Relaxed structures from a DFT study of a free-standing (001) film of 8 cation layers cut from polar orthorhombic (Pca21) HfO2; polar axis c, bare, faces named by its polarization as cut

They can include metastable forms, forms that only their symmetry keeps from distorting, and reference structures, such as a clean host or a free molecule. Many lattices were held, and may come from another functional. Learned potentials proposed many of the starting structures, and made any amorphous part.

A film (16 Hf and 32 O atoms), relaxed in r2SCAN+rVV10:
48
Lattice="5.0147 0 0 0 5.2247 0 0 0 33.6" pbc="T T F"
O 4.592 2.146 7.004
O 0.426 4.758 7.004
Hf 0.923 1.153 8.023
Hf 4.094 3.765 8.023
O 2.443 2.467 8.824
O 2.575 5.079 8.824
O 0.017 2.611 9.473
O 5.001 5.223 9.473
Hf 3.526 1.259 10.274
Hf 1.492 3.871 10.274
O 2.082 0.365 11.327
O 2.937 2.978 11.327
O 4.577 1.193 12.051
O 0.44 3.806 12.05
Hf 1.046 0.309 13.099
Hf 3.972 2.921 13.099
O 2.474 1.598 13.981
O 2.544 4.21 13.981
O 0.033 1.698 14.507
O 4.985 4.31 14.507
Hf 3.56 0.372 15.389
Hf 1.458 2.985 15.389
O 2.94 2.099 16.439
O 2.079 4.711 16.44
O 4.586 0.31 17.161
O 0.432 2.923 17.16
Hf 3.966 2.037 18.21
Hf 1.053 4.649 18.21
O 2.478 0.712 19.093
O 2.54 3.324 19.093
O 0.037 0.81 19.618
O 4.982 3.423 19.619
Hf 1.465 2.099 20.501
Hf 3.554 4.711 20.501
O 2.949 1.214 21.549
O 2.07 3.826 21.55
O 0.43 2.04 22.272
O 4.588 4.652 22.273
Hf 4 1.145 23.326
Hf 1.019 3.758 23.326
O 2.524 2.405 24.126
O 2.494 5.018 24.126
O 4.95 2.547 24.776
O 0.068 5.16 24.776
Hf 1.587 1.249 25.576
Hf 3.431 3.861 25.576
O 2.932 0.255 26.596
O 2.086 2.868 26.595

A film (16 Hf and 32 O atoms), relaxed in r2SCAN+rVV10:
48
Lattice="5.0147 0 0 0 5.2247 0 0 0 34.4" pbc="T T F"
O 1.15 1.028 7.003
O 3.927 3.563 7.389
Hf 2.348 2.32 7.924
Hf 0.05 5.005 8.178
O 3.552 0.986 8.661
O 1.615 3.894 9.088
O 1.21 1.372 9.564
O 4.362 4.312 10.15
Hf 2.668 0.193 10.487
Hf 0.474 2.807 10.877
O 3.824 1.69 11.214
O 2.035 3.908 11.828
O 1.536 1.205 12.124
O 4.784 3.423 12.818
Hf 3.063 2.342 13.091
Hf 0.897 4.967 13.505
O 4.195 0.801 13.78
O 2.443 3.838 14.476
O 1.925 1.32 14.711
O 0.186 4.36 15.444
Hf 3.467 0.183 15.693
Hf 1.304 2.793 16.109
O 4.586 1.75 16.359
O 2.849 3.925 17.091
O 2.326 1.215 17.309
O 0.59 3.39 18.042
Hf 3.872 2.347 18.291
Hf 1.708 4.958 18.708
O 4.989 0.78 18.956
O 3.25 3.821 19.689
O 2.732 1.303 19.924
O 0.98 4.34 20.62
Hf 4.278 0.175 20.896
Hf 2.112 2.799 21.309
O 0.391 1.718 21.583
O 3.639 3.937 22.276
O 3.14 1.235 22.573
O 1.35 3.454 23.185
Hf 4.701 2.336 23.523
Hf 2.506 4.95 23.913
O 0.813 0.832 24.252
O 3.963 3.771 24.836
O 3.559 1.249 25.312
O 1.621 4.157 25.739
Hf 0.108 0.137 26.223
Hf 2.825 2.822 26.476
O 1.246 1.58 27.011
O 4.022 4.115 27.397
